Relaxed surfaces of Y3PdAg2In3 (P-62m)

Miller indices refer to the conventional cell with roughly a = 7.8 Å, c = 3.9 Å. A slab's termination, or an adsorbate's site, needn't be the most stable one. Unless it was free, the lattice is the bulk crystal's, which may come from another functional.

A (11-21) slab with N added as an adsorbate (6 Ag, 9 In, 1 N, 3 Pd and 9 Y atoms), relaxed in RPBE with the first 15 atoms held:
28
Lattice="8.8488 0 0 -1.7751 8.6689 0 0 0 22.2929" pbc="T T F"
Ag 6.205 3.834 6.487
Ag 2.511 6.848 6.487
Y 4.447 1.234 6.859
Y 0.316 4.605 6.859
In 7.897 1.441 7
In -0.173 8.026 7
Y 5.546 6.797 7.383
In 3.473 4.256 7.644
Pd 1.687 2.067 7.801
Ag 6.191 0.357 9.197
Ag -0.892 6.136 9.197
Y 6.358 3.465 9.48
Y 2.119 6.924 9.48
In 3.562 1.571 9.918
In 0.825 3.804 9.918
Y 0.392 0.472 9.918
Pd 3.53 4.383 10.486
In 5.386 6.478 10.556
Ag 7.808 2.352 11.919
Ag 0.774 8.223 11.982
Y 5.597 0.327 12.277
Y -0.649 5.422 12.576
In 5.197 3.649 12.739
Y 1.991 2.804 12.819
In 2.581 6.03 12.887
In 7.004 8.561 13.21
Pd 5.282 6.459 13.266
N 1.06 4.559 13.487

A (11-21) slab with N added as an adsorbate (6 Ag, 9 In, 1 N, 3 Pd and 9 Y atoms), relaxed in RPBE with the first 14 atoms held:
28
Lattice="8.8488 0 0 -1.7751 8.6689 0 0 0 22.2929" pbc="T T F"
Pd 5.294 6.488 6.546
In 7.039 8.627 6.501
In 5.246 3.636 6.948
In 2.51 5.869 6.948
Y 2.137 2.619 7.145
Y 5.631 0.363 7.49
Y -0.774 5.59 7.49
Ag 7.891 2.471 7.753
Ag 0.838 8.226 7.753
Pd 3.532 4.329 9.197
In 5.328 6.529 9.24
Y 0.353 0.433 9.762
In 3.562 1.571 9.875
In 0.825 3.804 9.875
Y 6.309 3.461 10.245
Y 2.16 6.871 10.287
Ag -0.844 6.134 10.447
Ag 6.189 0.352 10.518
Pd 1.635 1.981 12.002
In 3.449 4.185 12.131
Y 5.622 6.744 12.494
In 7.835 1.456 12.738
In -0.105 7.957 12.759
Y 4.494 1.164 12.905
Y 0.206 4.617 13.055
N 7.492 6.052 13.26
Ag 2.545 6.77 13.269
Ag 6.089 3.728 13.352

A (11-21) slab (6 Ag, 9 In, 3 Pd and 9 Y atoms), relaxed in RPBE with the first 15 atoms held:
27
Lattice="8.8488 0 0 -1.7751 8.6689 0 0 0 22.2929" pbc="T T F"
Ag 6.205 3.834 6.487
Ag 2.511 6.848 6.487
Y 4.447 1.234 6.859
Y 0.316 4.605 6.859
In 7.897 1.441 7
In -0.173 8.026 7
Y 5.546 6.797 7.383
In 3.473 4.256 7.644
Pd 1.687 2.067 7.801
Ag 6.191 0.357 9.197
Ag -0.892 6.136 9.197
Y 6.358 3.465 9.48
Y 2.119 6.924 9.48
In 3.562 1.571 9.918
In 0.825 3.804 9.918
Y 0.39 0.478 9.933
Pd 3.55 4.352 10.463
In 5.31 6.508 10.544
Ag 7.878 2.456 12.013
Ag 0.825 8.211 12.013
Y 5.616 0.359 12.293
Y -0.779 5.574 12.296
Y 2.129 2.609 12.629
In 5.212 3.632 12.801
In 2.51 5.834 12.799
Pd 5.28 6.473 13.239
In 7.027 8.612 13.233
